Relaxed crystal structures

Rb2LiSbCl6 (Fm-3m), relaxed in r2SCAN:
{"group": "Fm-3m", "cell": {"a": 10.382}, "sites": [["Rb", "8c", 0.25, 0.25, 0.25], ["Li", "4a", 0, 0, 0], ["Sb", "4b", 0.5, 0.5, 0.5], ["Cl", "24e", 0.2458, 0, 0]]}

LiTl2InF6 (Fm-3m), relaxed in r2SCAN:
{"group": "Fm-3m", "cell": {"a": 8.392}, "sites": [["Li", "4a", 0, 0, 0], ["Tl", "8c", 0.25, 0.25, 0.25], ["In", "4b", 0.5, 0.5, 0.5], ["F", "24e", 0.251, 0, 0]]}

Cs2LiSbCl6 (Fm-3m), relaxed in r2SCAN:
{"group": "Fm-3m", "cell": {"a": 10.524}, "sites": [["Cs", "8c", 0.25, 0.25, 0.25], ["Li", "4a", 0, 0, 0], ["Sb", "4b", 0.5, 0.5, 0.5], ["Cl", "24e", 0.2477, 0, 0]]}
